Relaxed point defects in TlInTeO6 (P321)

Each is one defect in a periodic cell, named by the atoms that it adds and removes. Nearby atoms may have rearranged, and its site needn't be the most stable one. Unless it was free, the lattice is the bulk crystal's, which may come from another functional.

One interstitial Tl atom (In9O54Te9Tl10, charge +2, atomic moments summing to 0.9 μB), loosely relaxed in r2SCAN+rVV10:
82
Lattice="8.9877 0 -4.9373 -4.4938 7.7836 -4.9373 4.4938 7.7836 4.9373" pbc="T T T"
In 1.971 7.667 -7.81
In 5.792 5.625 -7.486
In 5.75 10.062 -7.4
O 0.192 6.851 -6.509
O 4.519 4.265 -6.372
O 7.49 4.721 -6.371
O 1.493 9.559 -6.373
O 7.589 9.639 -6.254
O 5.672 11.975 -6.316
O 5.912 7.188 -6.063
O 3.116 6.982 -6.043
O 4.379 9.421 -5.924
Tl 7.31 3.058 -4.986
Tl -1.44 7.798 -4.979
Tl 7.312 12.584 -4.977
Tl 2.927 4.753 -4.936
Tl 1.364 7.826 -4.921
Te 4.536 7.812 -4.916
Tl 7.863 7.833 -4.903
Tl 2.899 10.883 -4.947
O 4.377 6.195 -3.915
O 7.746 1.108 -3.839
O -3.159 8.437 -3.813
O 5.907 8.422 -3.764
O 3.122 8.628 -3.79
O 8.679 14.118 -3.76
O 4.824 1.051 -3.648
O 5.715 3.64 -3.578
O 8.978 3.632 -3.584
O 7.614 6.024 -3.593
O 9.285 8.875 -3.598
O -1.5 10.842 -3.59
O 1.212 11.32 -3.582
O 5.841 13.628 -3.64
O 3.022 3.118 -3.543
O -1.309 6.097 -3.546
O 1.498 6.065 -3.481
O 7.477 10.954 -3.531
O 4.457 11.269 -3.437
O 0.174 8.698 -3.327
In 1.319 2.302 -2.465
Te 4.544 2.586 -2.496
Te 9.003 5.231 -2.51
In 5.781 5.571 -2.467
In 10.868 7.825 -2.508
Te 9.024 10.442 -2.511
Te 4.489 12.912 -2.467
In 1.342 13.278 -2.506
Te 0.043 5.26 -2.428
In 5.863 10.015 -2.37
Te -0.025 10.406 -2.43
In 1.989 7.89 -2.029
O 10.48 9.717 -1.493
O -0.081 12.053 -1.464
O 3.175 1.736 -1.419
O 1.261 4.214 -1.374
O 4.512 4.155 -1.38
O 7.489 4.68 -1.44
O 9.231 6.811 -1.445
O 7.705 9.613 -1.362
O 0.326 6.769 -1.263
O 1.395 9.739 -1.295
O 5.735 12.011 -1.322
O 3.007 12.475 -1.33
O -0.113 1.605 -1.123
O 3.371 6.782 -1.071
O 5.991 7.123 -1.053
O 4.357 9.317 -1.081
O 1.273 14.816 -1.066
O 11.994 6.973 -0.969
Tl 2.857 4.814 0.047
Tl 7.9 7.769 -0.005
Te 13.379 7.841 -0.024
Te 4.575 7.777 0.062
Tl 2.876 10.772 0.085
O 5.982 8.459 1.145
O 3.218 8.684 1.067
O 4.376 6.224 1.158
O 7.63 5.889 1.317
O 1.176 11.513 1.281
O 1.447 5.978 1.386
O 4.536 11.464 1.387

One interstitial Te atom (In9O54Te10Tl9, charge +6), loosely relaxed in r2SCAN+rVV10:
82
Lattice="8.9877 0 -4.9373 -4.4938 7.7836 -4.9373 4.4938 7.7836 4.9373" pbc="T T T"
In 5.841 10.031 -7.439
In 5.762 5.524 -7.349
In 1.968 7.793 -7.307
O 4.389 4.154 -6.346
O 7.402 4.617 -6.274
O 1.545 9.66 -6.202
O 5.921 7.264 -6.115
O 3.24 6.856 -5.989
O 4.267 9.478 -5.993
O 0.334 6.906 -5.916
Tl 7.162 2.864 -5.001
Tl 7.87 7.812 -5.008
Te 2.85 10.511 -4.997
Tl 8.089 12.345 -4.991
Te 4.517 7.748 -4.932
Tl 2.852 4.76 -4.849
Tl -1.332 7.834 -4.784
Tl 5.045 13.09 -4.819
O 3.081 8.784 -3.974
O -3.219 8.497 -3.889
O 1.467 11.235 -3.876
O 7.601 0.918 -3.836
O 4.333 6.239 -3.81
O 5.877 8.461 -3.844
O 4.241 11.208 -3.801
O 8.925 3.478 -3.654
O -1.42 10.815 -3.726
O 10.012 11.406 -3.679
O 8.753 14.022 -3.71
O 2.961 2.928 -3.624
O 7.435 5.873 -3.574
O 0.307 8.695 -3.63
O 9.165 8.764 -3.567
O 7.36 10.942 -3.582
O 5.677 3.569 -3.504
O 1.414 5.804 -3.49
O -1.421 5.945 -3.54
O 4.82 0.939 -3.433
O 3.362 13.888 -3.354
O 5.968 13.546 -3.011
Te 8.949 5.128 -2.783
Te 0.075 10.29 -2.659
In 1.374 13.513 -2.689
Te 4.441 2.566 -2.453
In 1.865 7.672 -2.473
In 10.868 7.734 -2.457
In 5.633 10.059 -2.516
Te 8.884 10.34 -2.504
In 1.209 2.176 -2.402
Te -0.07 5.11 -2.448
In 5.699 5.509 -2.375
Te 4.43 13.139 -1.882
O 0.164 12 -1.814
O 10.293 4.268 -1.623
O 9.018 6.642 -1.482
O 1.464 9.609 -1.53
O 7.461 9.587 -1.464
O 3.115 1.686 -1.397
O 4.38 4.143 -1.403
O 0.219 6.711 -1.399
O 10.236 9.533 -1.411
O -1.293 9.678 -1.43
O 1.114 4.065 -1.332
O 2.822 12.435 -1.285
O 7.53 4.312 -1.164
O 3.268 6.773 -1.224
O 4.353 9.275 -1.079
O 5.493 11.793 -1.139
O 1.276 14.756 -0.998
O 11.941 6.707 -0.92
O 5.988 6.991 -0.93
Tl 2.726 4.811 -0.069
Te 4.428 7.699 -0.024
Te 13.32 7.734 0.002
Tl 2.751 10.597 0.047
Tl 7.716 8.152 0.102
O 3.069 8.574 0.998
O 4.22 6.131 1.074
O 1.264 6.052 1.185
O 5.8 8.269 1.248
O 4.334 11.266 1.46
O 4.129 9.185 3.724

One interstitial Te atom (In9O54Te10Tl9, charge +4), loosely relaxed in r2SCAN+rVV10:
82
Lattice="8.9877 0 -4.9373 -4.4938 7.7836 -4.9373 4.4938 7.7836 4.9373" pbc="T T T"
In 1.958 7.572 -7.629
In 5.676 10.015 -7.498
In 5.796 5.563 -7.389
O 5.798 12.047 -6.5
O 4.424 4.221 -6.355
O 1.299 9.298 -6.44
O 7.539 9.489 -6.409
O 7.475 4.694 -6.326
O 0.342 6.773 -6.241
O 5.928 7.203 -6.065
O 3.196 6.954 -6.036
O 4.353 9.491 -5.916
Tl 7.273 2.958 -5.009
Tl -1.182 7.742 -4.975
Te 4.517 7.819 -4.975
Te 8.952 0.054 -4.94
Tl 2.856 4.921 -4.894
Tl 7.852 7.839 -4.93
Tl 4.369 11.88 -4.944
Te 1.941 10.096 -4.797
Tl 7.552 12.63 -4.783
O -3.044 8.493 -3.92
O 3.009 8.655 -3.903
O 0.479 9.094 -3.862
O 7.749 1.015 -3.784
O 9.027 3.646 -3.753
O 4.334 6.27 -3.839
O 5.843 8.486 -3.803
O 7.503 6.03 -3.695
O 8.779 14.139 -3.7
O 2.949 3.122 -3.594
O 5.674 3.541 -3.588
O 9.245 8.834 -3.572
O -1.52 10.919 -3.556
O 10.073 11.465 -3.639
O 1.385 5.996 -3.538
O -1.374 6.105 -3.524
O 7.39 10.881 -3.521
O 5.807 13.445 -3.46
O 3.218 13.61 -3.467
O 1.179 11.415 -3.44
O 4.239 11.167 -3.036
Te 8.969 5.276 -2.768
Te 4.421 2.47 -2.616
In 1.233 2.236 -2.516
Te -0.014 5.21 -2.474
In 5.73 5.458 -2.481
Te 8.964 10.392 -2.474
In 1.32 13.361 -2.453
In 10.867 7.785 -2.424
Te -0.105 10.438 -2.375
In 1.924 7.708 -2.322
In 5.825 9.915 -2.256
Te 4.465 12.898 -2.098
O 7.566 4.576 -1.618
O 3.093 1.631 -1.509
O 9.204 6.698 -1.465
O 10.417 9.66 -1.465
O 1.228 4.166 -1.428
O 0.235 6.802 -1.4
O 1.308 9.573 -1.415
O -0.046 12.022 -1.361
O 4.599 3.914 -1.311
O 7.671 9.521 -1.346
O -0.201 1.556 -1.149
O 3.275 6.72 -1.113
O 4.264 9.213 -1.081
O 5.705 11.865 -1.115
O 2.908 12.489 -1.113
O 1.348 14.863 -1.058
O 5.936 6.99 -1.049
O 12.067 6.885 -0.939
Tl 2.802 4.77 -0.051
Te 4.483 7.679 0.039
Tl 7.834 7.697 -0.022
Tl 2.732 10.61 0.1
O 4.333 6.12 1.125
O 5.918 8.367 1.106
O 3.175 8.602 1.097
O 1.395 6.075 1.225
O 9.288 8.699 1.253
O 4.383 11.377 1.416

One interstitial Te atom (In9O54Te10Tl9, charge +5, atomic moments summing to 0.8 μB), loosely relaxed in r2SCAN+rVV10:
82
Lattice="8.9877 0 -4.9373 -4.4938 7.7836 -4.9373 4.4938 7.7836 4.9373" pbc="T T T"
In 5.761 5.525 -7.354
In 5.844 10.025 -7.444
In 1.961 7.808 -7.29
O 4.396 4.157 -6.34
O 7.404 4.619 -6.279
O 1.544 9.676 -6.206
O 5.923 7.246 -6.105
O 3.237 6.864 -5.983
O 4.288 9.476 -5.99
O 0.32 6.892 -5.924
Tl 7.161 2.866 -4.998
Tl 7.877 7.797 -5.003
Te 2.862 10.533 -4.992
Tl 8.082 12.332 -4.992
Tl 2.849 4.76 -4.854
Te 4.521 7.752 -4.928
Tl -1.333 7.827 -4.795
Tl 5.117 13.128 -4.823
O 3.1 8.793 -3.96
O -3.219 8.481 -3.884
O 1.465 11.256 -3.862
O 7.6 0.915 -3.832
O 4.32 6.245 -3.802
O 5.885 8.46 -3.84
O 4.267 11.245 -3.793
O 8.923 3.471 -3.66
O -1.426 10.813 -3.726
O 10.009 11.405 -3.677
O 8.754 14.018 -3.717
O 2.956 2.936 -3.615
O 7.428 5.885 -3.58
O 0.315 8.698 -3.646
O 9.168 8.767 -3.565
O 7.358 10.939 -3.566
O 5.668 3.576 -3.507
O 1.409 5.805 -3.499
O -1.423 5.946 -3.543
O 4.816 0.939 -3.421
O 3.367 13.88 -3.37
O 5.991 13.56 -2.995
Te 8.925 5.115 -2.768
Te 0.076 10.286 -2.663
In 1.377 13.499 -2.696
Te -0.07 5.111 -2.453
In 1.87 7.671 -2.488
In 10.855 7.73 -2.464
In 5.635 10.055 -2.511
Te 8.884 10.34 -2.495
In 1.207 2.172 -2.409
Te 4.436 2.566 -2.449
In 5.692 5.507 -2.381
Te 4.432 13.121 -1.898
O 0.164 11.994 -1.808
O 10.294 4.256 -1.622
O 9.024 6.655 -1.476
O 1.465 9.602 -1.534
O 7.464 9.585 -1.454
O 3.102 1.687 -1.392
O 4.374 4.146 -1.396
O 0.223 6.712 -1.411
O 10.242 9.535 -1.408
O -1.288 9.659 -1.438
O 1.115 4.065 -1.34
O 2.819 12.431 -1.287
O 7.549 4.338 -1.203
O 3.249 6.775 -1.212
O 4.348 9.27 -1.081
O 5.499 11.788 -1.133
O 1.266 14.755 -1.011
O 11.928 6.717 -0.921
O 5.97 6.982 -0.934
Tl 2.712 4.813 -0.06
Te 4.422 7.695 -0.02
Te 13.317 7.733 0.001
Tl 2.745 10.597 0.043
Tl 7.728 8.12 0.092
O 3.067 8.577 1.005
O 4.212 6.13 1.082
O 1.244 6.04 1.192
O 5.797 8.269 1.241
O 4.33 11.265 1.458
O 4.135 9.191 3.73

One interstitial In atom (In10O54Te9Tl9, charge +3), relaxed in r2SCAN+rVV10:
82
Lattice="8.9877 0 -4.9373 -4.4938 7.7836 -4.9373 4.4938 7.7836 4.9373" pbc="T T T"
In 1.963 7.707 -7.451
In 5.833 5.551 -7.382
In 5.815 10.04 -7.371
O 4.441 4.208 -6.392
O 1.386 9.502 -6.438
O 7.677 9.595 -6.375
O 5.763 12.077 -6.378
O 7.495 4.652 -6.297
O 0.369 6.796 -6.112
O 5.952 7.22 -6.103
O 3.221 6.911 -5.982
O 4.389 9.442 -5.921
Tl 7.258 2.905 -4.998
Tl 7.901 7.831 -4.998
Te 8.976 0.037 -4.928
Tl 2.907 4.856 -4.874
Te 4.557 7.777 -4.929
Tl -1.149 7.852 -4.873
Tl 2.58 10.401 -4.911
Tl 7.686 12.582 -4.912
In 4.505 12.958 -4.878
O 4.464 6.175 -3.883
O -3.072 8.541 -3.883
O 7.705 0.952 -3.83
O 5.986 8.418 -3.83
O 3.007 3.02 -3.65
O 9.035 3.543 -3.667
O 7.566 5.972 -3.668
O 3.306 8.643 -3.747
O 0.393 8.861 -3.653
O 10.12 11.453 -3.652
O 8.851 14.087 -3.747
O 5.725 3.585 -3.589
O 9.255 8.814 -3.583
O -1.463 10.928 -3.585
O 7.429 10.925 -3.619
O 1.277 11.457 -3.621
O 1.45 5.912 -3.505
O -1.337 6.066 -3.503
O 4.344 11.445 -3.367
O 5.901 13.584 -3.372
O 3.272 13.862 -3.372
Te 9.001 5.182 -2.757
Te 4.499 2.544 -2.539
In 5.721 10.012 -2.511
Te 0.053 10.388 -2.537
Te 8.966 10.399 -2.536
In 1.344 13.393 -2.51
In 1.279 2.254 -2.447
Te 0.013 5.183 -2.45
In 5.814 5.51 -2.436
In 1.917 7.742 -2.443
In 10.881 7.778 -2.434
Te 4.506 12.965 -2.047
O 3.139 1.719 -1.456
O 1.449 9.623 -1.457
O 7.561 9.62 -1.493
O 0.079 11.997 -1.498
O 1.228 4.146 -1.363
O 4.499 4.122 -1.438
O 7.603 4.538 -1.442
O 9.145 6.712 -1.436
O 0.306 6.754 -1.361
O 10.335 9.614 -1.437
O -0.224 1.525 -1.164
O 3.299 6.804 -1.162
O 5.725 11.851 -1.171
O 2.931 12.47 -1.171
O 12.115 6.844 -0.986
O 6.006 7.047 -0.988
O 4.398 9.322 -1.045
O 1.407 14.881 -1.043
Tl 2.859 4.81 -0.061
Te 4.483 7.734 0.009
Tl 7.747 8.12 0.02
Tl 2.777 10.624 0.064
O 4.326 6.176 1.107
O 3.143 8.615 1.055
O 5.861 8.384 1.186
O 1.414 6.031 1.27
O 9.305 8.732 1.317
O 4.415 11.355 1.435

O in place of one Tl atom (In9O55Te9Tl8, charge +1, atomic moments summing to 1.7 μB), loosely relaxed in r2SCAN+rVV10:
81
Lattice="8.9877 0 -4.9373 -4.4938 7.7836 -4.9373 4.4938 7.7836 4.9373" pbc="T T T"
In 5.841 5.559 -7.462
In 1.884 7.731 -7.359
In 5.753 10.016 -7.425
O 4.454 4.2 -6.388
O 1.515 9.657 -6.369
O 7.493 4.656 -6.262
O 0.312 6.683 -6.257
O 5.714 11.924 -6.291
O 3.244 6.842 -6.048
O 5.947 7.086 -5.992
O 4.38 9.353 -5.993
Tl 7.314 2.931 -4.956
Tl 7.882 7.742 -4.962
O -0.919 8.529 -5.03
Tl 2.847 4.795 -4.938
Te 4.493 7.764 -4.94
Tl 2.864 10.747 -4.908
Tl 7.249 12.653 -4.898
Te 8.972 15.544 -4.918
O 0.034 8.852 -4.212
O 3.128 8.657 -3.899
O 8.846 13.933 -3.883
O 7.639 0.861 -3.842
O 4.323 6.208 -3.818
O 5.9 8.414 -3.818
O -3.175 8.377 -3.745
O 5.701 3.654 -3.634
O -1.329 5.951 -3.553
O 9.261 8.792 -3.607
O 7.484 10.874 -3.599
O 1.146 11.438 -3.636
O 4.735 1.001 -3.46
O 8.92 3.589 -3.499
O 1.48 5.845 -3.509
O 7.638 6.036 -3.508
O 4.465 11.352 -3.499
O 5.894 13.697 -3.519
O 2.999 3.059 -3.391
Te 4.611 2.633 -2.472
Te -0.014 5.153 -2.475
In 5.809 5.586 -2.471
In 1.975 7.651 -2.504
In 10.873 7.781 -2.466
In 5.808 9.995 -2.451
Te 8.989 10.368 -2.512
Te -0.052 10.521 -2.483
In 1.273 2.198 -2.398
Te 8.992 5.186 -2.43
Te 4.504 12.948 -2.402
In 1.332 13.384 -2.421
O 1.343 9.518 -1.703
O -1.337 9.479 -1.544
O 4.518 4.211 -1.394
O 0.303 6.773 -1.438
O 7.643 9.544 -1.391
O 10.38 9.608 -1.422
O -0.014 12.006 -1.35
O 2.966 12.346 -1.391
O 1.191 4.14 -1.323
O 7.485 4.669 -1.346
O 9.279 6.749 -1.336
O 5.717 11.89 -1.329
O 1.365 15.018 -1.154
O 3.22 1.844 -1.12
O 3.237 6.852 -1.068
O 12.162 6.88 -1.085
O 5.942 7.139 -1.066
O 4.322 9.328 -1.102
O -0.163 1.59 -1.032
Tl 2.791 4.896 -0.032
Te 4.512 7.784 0.029
Tl 7.892 7.776 0.019
Tl 2.835 10.694 0.012
O 4.372 6.221 1.118
O 5.941 8.476 1.099
O 3.188 8.686 1.086
O 1.228 11.369 1.33
O 2.952 3.21 1.371
O 1.4 5.948 1.423
O 7.646 6.014 1.438
O 4.475 11.305 1.444

O in place of one Tl atom (In9O55Te9Tl8, charge -1), loosely relaxed in r2SCAN+rVV10:
81
Lattice="8.9877 0 -4.9373 -4.4938 7.7836 -4.9373 4.4938 7.7836 4.9373" pbc="T T T"
In 5.829 5.66 -7.562
In 5.808 9.967 -7.488
In 1.948 7.866 -7.384
O 7.486 4.704 -6.513
O 4.49 4.275 -6.413
O 7.616 9.557 -6.346
O 5.692 11.934 -6.299
O 3.163 6.904 -5.994
O 5.931 7.08 -6.032
O 4.368 9.355 -6.047
O 0.178 6.554 -5.795
Tl 7.287 2.988 -4.965
Tl 2.88 4.808 -4.969
O -0.88 6.872 -4.954
Tl 7.894 7.806 -4.992
Tl 7.244 12.67 -4.968
Te 4.512 7.795 -4.95
Tl 2.779 10.71 -4.909
O 7.658 0.93 -3.871
O -1.188 5.806 -3.902
O 4.391 6.229 -3.868
O 5.963 8.466 -3.885
O 8.784 13.947 -3.922
O 3.264 8.715 -3.828
O -3.159 8.268 -3.739
O 2.995 3.129 -3.601
O 5.677 3.63 -3.631
O 7.647 6.019 -3.573
O 9.253 8.848 -3.583
O 0.358 8.884 -3.568
O -1.51 10.949 -3.552
O 7.465 10.972 -3.576
O 4.489 11.406 -3.558
O 1.215 11.478 -3.589
O 4.781 0.992 -3.539
O 8.93 3.589 -3.526
O 1.569 5.882 -3.464
O 5.859 13.797 -3.276
Te 4.472 2.597 -2.48
Te 0.142 5.116 -2.475
Te 8.986 5.19 -2.453
In 5.816 5.538 -2.503
In 1.864 7.845 -2.505
In 10.845 7.811 -2.479
In 5.804 10.011 -2.473
Te 0.027 10.366 -2.508
Te 8.991 10.445 -2.524
In 1.379 2.105 -2.37
Te 4.432 12.906 -2.374
In 1.255 13.343 -2.422
O 5.969 1.901 -1.469
O 0.239 6.748 -1.468
O 10.411 9.691 -1.466
O 3.192 1.793 -1.392
O 4.486 4.232 -1.444
O 7.489 4.661 -1.367
O 9.238 6.764 -1.353
O 7.655 9.604 -1.411
O -0.083 11.982 -1.436
O 2.918 12.299 -1.399
O 1.224 4.126 -1.279
O 1.415 9.653 -1.338
O 5.663 11.883 -1.304
O 3.161 6.897 -1.104
O 5.928 7.14 -1.148
O 4.337 9.345 -1.128
O -0.177 1.661 -1.042
O 12.055 6.931 -1.041
Tl 2.865 4.842 0.003
Te 4.49 7.777 -0.047
Tl 7.867 7.805 0.014
Te 13.458 7.807 -0.016
Tl 2.836 10.672 0.064
O 4.386 6.208 1.034
O 5.934 8.484 0.999
O 3.224 8.664 1.1
O 1.204 11.459 1.302
O 1.405 5.958 1.418
O 4.567 11.28 1.438
O 7.636 6.085 1.526
O 5.729 7.262 3.654

O in place of one Tl atom (In9O55Te9Tl8, charge +2, atomic moments summing to 0.8 μB), loosely relaxed in r2SCAN+rVV10:
81
Lattice="8.9877 0 -4.9373 -4.4938 7.7836 -4.9373 4.4938 7.7836 4.9373" pbc="T T T"
Te 4.502 7.774 -9.859
In 5.814 5.561 -7.449
In 1.935 7.76 -7.401
In 5.752 10.002 -7.424
O 4.461 4.198 -6.388
O 1.491 9.639 -6.364
O 7.498 4.677 -6.292
O 5.726 11.921 -6.295
O 0.343 6.654 -6.144
O 3.204 6.834 -6.029
O 5.932 7.084 -5.994
O 4.357 9.345 -6.004
O -0.941 8.492 -5.13
Tl 7.322 2.935 -4.968
Tl 2.88 4.776 -4.922
Te 4.477 7.766 -4.941
Tl 7.862 7.753 -4.932
Tl 2.839 10.736 -4.931
Tl 7.242 12.677 -4.892
O -0.025 8.79 -4.316
O 7.66 0.902 -3.858
O 3.108 8.662 -3.905
O 8.837 13.959 -3.86
O 4.316 6.213 -3.813
O -3.142 8.379 -3.753
O 5.886 8.419 -3.824
O 5.703 3.644 -3.639
O -1.311 6.005 -3.576
O 9.274 8.799 -3.616
O 7.483 10.89 -3.596
O 1.166 11.429 -3.594
O 8.925 3.589 -3.502
O 1.476 5.847 -3.521
O 7.639 6.031 -3.509
O 4.458 11.337 -3.505
O 5.882 13.709 -3.465
O 4.72 0.966 -3.441
O 2.997 3.056 -3.422
Te 4.601 2.625 -2.487
Te 0.016 5.139 -2.464
In 5.811 5.574 -2.477
In 1.991 7.65 -2.499
In 10.884 7.78 -2.456
Te 8.993 10.371 -2.521
In 1.273 2.181 -2.411
Te 8.998 5.183 -2.431
In 5.813 9.988 -2.446
Te -0.046 10.54 -2.426
Te 4.492 12.901 -2.416
In 1.329 13.399 -2.408
O 1.346 9.508 -1.68
O 0.245 6.801 -1.495
O -1.337 9.485 -1.511
O 4.509 4.198 -1.403
O 7.643 9.555 -1.396
O 10.379 9.616 -1.425
O 2.975 12.354 -1.358
O 1.21 4.141 -1.325
O 7.49 4.673 -1.336
O 9.286 6.743 -1.331
O 5.71 11.917 -1.312
O -0.001 12.027 -1.311
O 3.194 1.844 -1.164
O 1.379 15.028 -1.154
O -0.165 1.592 -1.057
O 3.226 6.844 -1.057
O 12.152 6.886 -1.055
O 5.941 7.132 -1.079
O 4.317 9.32 -1.112
Tl 2.813 4.882 -0.003
Te 4.516 7.775 0.023
Tl 7.893 7.788 -0.01
Tl 2.815 10.652 0.007
O 4.382 6.211 1.115
O 5.953 8.474 1.077
O 3.204 8.678 1.093
O 1.236 11.389 1.329
O 2.98 3.184 1.383
O 1.4 5.953 1.414
O 4.46 11.322 1.429
O 7.67 6.074 1.513

O in place of one Tl atom (In9O55Te9Tl8, charge -2, atomic moments summing to 0.9 μB), loosely relaxed in r2SCAN+rVV10:
81
Lattice="8.9877 0 -4.9373 -4.4938 7.7836 -4.9373 4.4938 7.7836 4.9373" pbc="T T T"
In 5.856 5.574 -7.49
In 1.947 7.825 -7.428
In 5.829 9.992 -7.45
O 4.448 4.239 -6.395
O 1.457 9.655 -6.417
O 7.477 4.622 -6.26
O 7.638 9.577 -6.318
O 5.701 11.934 -6.261
O 0.346 6.741 -6.162
O 3.17 6.893 -6.007
O 5.918 7.105 -6.042
O 4.363 9.354 -6.033
O -0.677 7.269 -5.505
Tl 7.887 7.778 -4.988
Tl 7.313 12.659 -4.964
Tl 7.294 2.94 -4.918
Tl 2.832 4.827 -4.937
Te 4.503 7.782 -4.948
Tl 2.751 10.671 -4.929
O 7.666 0.921 -3.875
O 4.394 6.206 -3.875
O 5.95 8.449 -3.876
O 8.85 13.976 -3.89
O -3.131 8.413 -3.822
O 3.239 8.678 -3.824
O 2.983 3.122 -3.613
O 5.666 3.614 -3.607
O 0.341 8.891 -3.551
O 7.467 10.937 -3.576
O 4.466 11.347 -3.572
O 10.19 11.395 -3.593
O 1.251 11.472 -3.564
O 4.753 0.985 -3.537
O 8.948 3.591 -3.489
O -1.309 5.882 -3.544
O 1.469 5.869 -3.466
O 7.646 6.027 -3.516
O 9.223 8.801 -3.549
O -1.482 11.006 -3.503
O 5.904 13.747 -3.441
Te 4.457 2.594 -2.479
In 5.811 5.524 -2.487
In 1.82 7.8 -2.506
In 10.861 7.802 -2.454
In 5.794 9.997 -2.478
Te 0.046 10.378 -2.487
Te 8.975 10.403 -2.501
Te 4.473 12.9 -2.48
In 1.34 2.139 -2.387
Te -0.003 5.128 -2.446
Te 8.993 5.182 -2.419
In 1.288 13.361 -2.439
O 3.153 1.836 -1.39
O 4.478 4.223 -1.427
O 7.615 9.585 -1.398
O 10.356 9.635 -1.413
O 5.686 11.915 -1.354
O -0.009 11.984 -1.393
O 2.987 12.391 -1.394
O 1.197 4.123 -1.313
O 7.485 4.643 -1.346
O 0.292 6.713 -1.345
O 9.249 6.753 -1.328
O 1.448 9.653 -1.34
O -0.218 1.618 -1.091
O 3.177 6.889 -1.133
O 5.918 7.135 -1.142
O 4.351 9.354 -1.108
O 12.088 6.91 -1.03
Te 0.017 0.024 -0.019
Tl 2.807 4.844 -0.027
Te 4.474 7.769 -0.04
Tl 7.854 7.811 -0.003
Tl 2.844 10.718 0.042
O 4.374 6.19 1.029
O 5.914 8.466 1.02
O 3.187 8.646 1.075
O 7.641 6.052 1.433
O 1.414 5.946 1.453
O 4.491 11.27 1.459
O 5.75 7.261 3.642

O in place of one Te atom (In9O55Te8Tl9, charge +2, atomic moments summing to 1.7 μB), loosely relaxed in r2SCAN+rVV10:
81
Lattice="8.9877 0 -4.9373 -4.4938 7.7836 -4.9373 4.4938 7.7836 4.9373" pbc="T T T"
In 5.782 5.511 -7.377
In 1.939 7.791 -7.407
In 5.71 10.114 -7.399
O 1.434 9.616 -6.353
O 4.484 4.1 -6.312
O 0.268 6.81 -6.322
O 7.549 9.628 -6.304
O 7.5 4.692 -6.242
O 5.522 12.006 -6.088
O 3.211 6.859 -6.031
O 5.923 7.121 -6.038
O 4.34 9.365 -6.003
Tl 7.222 2.884 -5.053
Tl 7.835 7.83 -4.961
Te 8.965 0.06 -4.932
Tl 2.804 4.882 -4.922
Tl -1.131 7.813 -4.915
Te 4.501 7.77 -4.939
Tl 2.712 10.583 -4.775
Tl 7.397 12.655 -4.819
O 4.407 6.189 -3.857
O -3.079 8.57 -3.89
O 7.746 1.017 -3.792
O 9.196 5.19 -3.826
O 5.888 8.474 -3.836
O 3.182 8.63 -3.827
O 8.852 14.075 -3.803
O 9.059 3.814 -3.691
O 4.848 1.062 -3.614
O 3.062 3.146 -3.59
O 9.335 8.753 -3.598
O 7.516 10.863 -3.561
O 1.117 11.476 -3.579
O 5.889 13.758 -3.554
O 5.844 3.645 -3.545
O 1.391 5.99 -3.517
O -1.379 6.058 -3.492
O 0.255 8.86 -3.545
O 4.408 11.4 -3.499
O 10.223 11.381 -3.543
O 7.636 6.615 -3.116
In 10.945 7.691 -2.602
Te 4.56 2.622 -2.503
In 5.927 5.584 -2.514
In 5.786 10.064 -2.477
Te 9.023 10.306 -2.488
Te -0.057 10.416 -2.453
In 1.271 13.37 -2.479
In 1.322 2.31 -2.437
Te 0.002 5.224 -2.431
In 1.868 7.806 -2.42
Te 4.486 13.012 -2.443
O 7.629 9.434 -1.454
O 3.182 1.814 -1.416
O 1.251 4.2 -1.367
O 4.611 4.23 -1.435
O 7.77 4.362 -1.401
O 10.366 9.447 -1.411
O 1.39 9.686 -1.414
O -0.085 12.034 -1.387
O 5.715 11.98 -1.368
O 2.97 12.496 -1.374
O 0.286 6.779 -1.317
O 8.911 5.066 -1.159
O -0.184 1.582 -1.143
O 3.224 6.872 -1.099
O 4.383 9.347 -1.107
O 1.382 14.928 -1.08
O 12.038 6.922 -0.994
O 5.949 6.999 -0.923
Tl 2.963 4.792 -0.092
Te 4.471 7.802 0.01
Tl 2.827 10.766 -0.018
Tl 7.773 7.924 0.136
O 3.153 8.739 1.026
O 5.857 8.5 1.145
O 4.212 6.309 1.212
O 2.936 3.184 1.415
O 7.62 6.069 1.376
O 4.442 11.405 1.434
O 1.509 5.642 1.487
